Relaxed crystal structures

ZnNiP4O12 (C2/c), relaxed in r2SCAN+U:
{"group": "C2/c", "cell": {"a": 11.695, "b": 8.265, "c": 9.898, "beta": 118.53}, "sites": [["Zn", "4e", 0, 0.5514, 0.25], ["Ni", "4c", 0.25, 0.25, 0], ["P", "8f", 0.01, 0.2374, 0.4777], ["P", "8f", 0.1966, 0.0071, 0.6981], ["O", "8f", 0.034, 0.3808, 0.4074], ["O", "8f", 0.0498, 0.2563, 0.9174], ["O", "8f", 0.0749, 0.1093, 0.1536], ["O", "8f", 0.1447, 0.1433, 0.5677], ["O", "8f", 0.2019, 0.4148, 0.8232], ["O", "8f", 0.2344, 0.0749, 0.8508]]}

Li4Ni3Ti5O16 (Cm), relaxed in r2SCAN+U:
{"group": "Cm", "cell": {"a": 10.186, "b": 5.774, "c": 9.466, "beta": 91.47}, "sites": [["Li", "2a", 0, 0, 0], ["Li", "2a", 0.0129, 0, 0.5036], ["Li", "2a", 0.3399, 0, 0.5991], ["Li", "2a", 0.6617, 0, 0.0936], ["Ni", "2a", 0.169, 0, 0.2849], ["Ni", "4b", 0.0871, 0.2534, 0.7837], ["Ti", "2a", 0.3321, 0, 0.9963], ["Ti", "2a", 0.6621, 0, 0.5005], ["Ti", "2a", 0.8286, 0, 0.7684], ["Ti", "4b", 0.4056, 0.2469, 0.2755], ["O", "2a", 0.006, 0, 0.692], ["O", "2a", 0.1604, 0, 0.8994], ["O", "2a", 0.3439, 0, 0.3929], ["O", "2a", 0.4781, 0, 0.1564], ["O", "2a", 0.5262, 0, 0.6608], ["O", "2a", 0.6649, 0, 0.883], ["O", "2a", 0.8335, 0, 0.3966], ["O", "2a", 0.9941, 0, 0.1882], ["O", "4b", 0.08, 0.2572, 0.4037], ["O", "4b", 0.2506, 0.279, 0.6504], ["O", "4b", 0.2623, 0.2288, 0.1502], ["O", "4b", 0.4082, 0.2501, 0.9015]]}

Li4Ni3Ti5O16 (P2/m), relaxed in r2SCAN+U:
{"group": "P2/m", "cell": {"a": 5.769, "b": 5.886, "c": 8.478, "beta": 90.14}, "sites": [["Li", "2m", 0.258, 0, 0.3801], ["Li", "2n", 0.2492, 0.5, 0.1207], ["Ni", "1a", 0, 0, 0], ["Ni", "1d", 0.5, 0, 0], ["Ni", "1f", 0, 0.5, 0.5], ["Ti", "1h", 0.5, 0.5, 0.5], ["Ti", "4o", 0.2428, 0.2446, 0.7455], ["O", "2m", 0.0218, 0, 0.7482], ["O", "2m", 0.4692, 0, 0.753], ["O", "2n", 0.029, 0.5, 0.7508], ["O", "2n", 0.4794, 0.5, 0.7351], ["O", "4o", 0.25, 0.215, 0.9848], ["O", "4o", 0.2602, 0.269, 0.5183]]}

Li4Ni3Ti5O16 (P2/m), relaxed in r2SCAN+U:
{"group": "P2/m", "cell": {"a": 5.882, "b": 5.924, "c": 8.242, "beta": 90.87}, "sites": [["Li", "2m", 0.2524, 0, 0.3764], ["Li", "2n", 0.2602, 0.5, 0.1197], ["Ni", "1a", 0, 0, 0], ["Ni", "1d", 0.5, 0, 0], ["Ni", "1f", 0, 0.5, 0.5], ["Ti", "1h", 0.5, 0.5, 0.5], ["Ti", "4o", 0.2425, 0.249, 0.7529], ["O", "2m", 0.0322, 0, 0.7466], ["O", "2m", 0.4774, 0, 0.7711], ["O", "2n", 0.0327, 0.5, 0.7582], ["O", "2n", 0.4759, 0.5, 0.7383], ["O", "4o", 0.2697, 0.22, 0.9878], ["O", "4o", 0.2626, 0.2702, 0.5167]]}

LaNiB3O7 (Cmme), relaxed in r2SCAN+U:
{"group": "Cmme", "cell": {"a": 8.032, "b": 11.842, "c": 4.605}, "sites": [["La", "4e", 0.25, 0.25, 0], ["Ni", "4c", 0, 0, 0], ["B", "4b", 0.25, 0, 0.5], ["B", "8m", 0, 0.135, 0.4598], ["O", "4g", 0, 0.25, 0.3258], ["O", "8m", 0, 0.1398, 0.7636], ["O", "16o", 0.1475, 0.0758, 0.3177]]}

NaNiB3O7 (Cmme), relaxed in r2SCAN+U:
{"group": "Cmme", "cell": {"a": 7.882, "b": 11.877, "c": 4.282}, "sites": [["Na", "4e", 0.25, 0.25, 0], ["Ni", "4c", 0, 0, 0], ["B", "4b", 0.25, 0, 0.5], ["B", "8m", 0, 0.1388, 0.4553], ["O", "4g", 0, 0.25, 0.3383], ["O", "8m", 0, 0.1325, 0.7787], ["O", "16o", 0.1455, 0.072, 0.2962]]}

Li4Ni3Mn5O16 (P2/m), relaxed in r2SCAN+U:
{"group": "P2/m", "cell": {"a": 5.722, "b": 5.695, "c": 8.306, "beta": 89.17}, "sites": [["Li", "2m", 0.2509, 0, 0.3843], ["Li", "2n", 0.2421, 0.5, 0.1202], ["Ni", "1a", 0, 0, 0], ["Ni", "1d", 0.5, 0, 0], ["Ni", "1f", 0, 0.5, 0.5], ["Mn", "1h", 0.5, 0.5, 0.5], ["Mn", "4o", 0.2535, 0.2468, 0.747], ["O", "2m", 0.0335, 0, 0.748], ["O", "2m", 0.4749, 0, 0.7514], ["O", "2n", 0.0379, 0.5, 0.7499], ["O", "2n", 0.4828, 0.5, 0.7336], ["O", "4o", 0.2514, 0.2212, 0.979], ["O", "4o", 0.2647, 0.2702, 0.5213]]}

Li4Ni3Mn5O16 (P2/m), relaxed in HSE06:
{"group": "P2/m", "cell": {"a": 5.697, "b": 5.666, "c": 8.286, "beta": 88.98}, "sites": [["Li", "2m", 0.2503, 0, 0.385], ["Li", "2n", 0.2419, 0.5, 0.1194], ["Ni", "1a", 0, 0, 0], ["Ni", "1d", 0.5, 0, 0], ["Ni", "1f", 0, 0.5, 0.5], ["Mn", "1h", 0.5, 0.5, 0.5], ["Mn", "4o", 0.2542, 0.2468, 0.7469], ["O", "2m", 0.0354, 0, 0.748], ["O", "2m", 0.4743, 0, 0.7513], ["O", "2n", 0.0404, 0.5, 0.7504], ["O", "2n", 0.4828, 0.5, 0.7326], ["O", "4o", 0.2514, 0.2189, 0.9786], ["O", "4o", 0.2659, 0.2707, 0.5226]]}
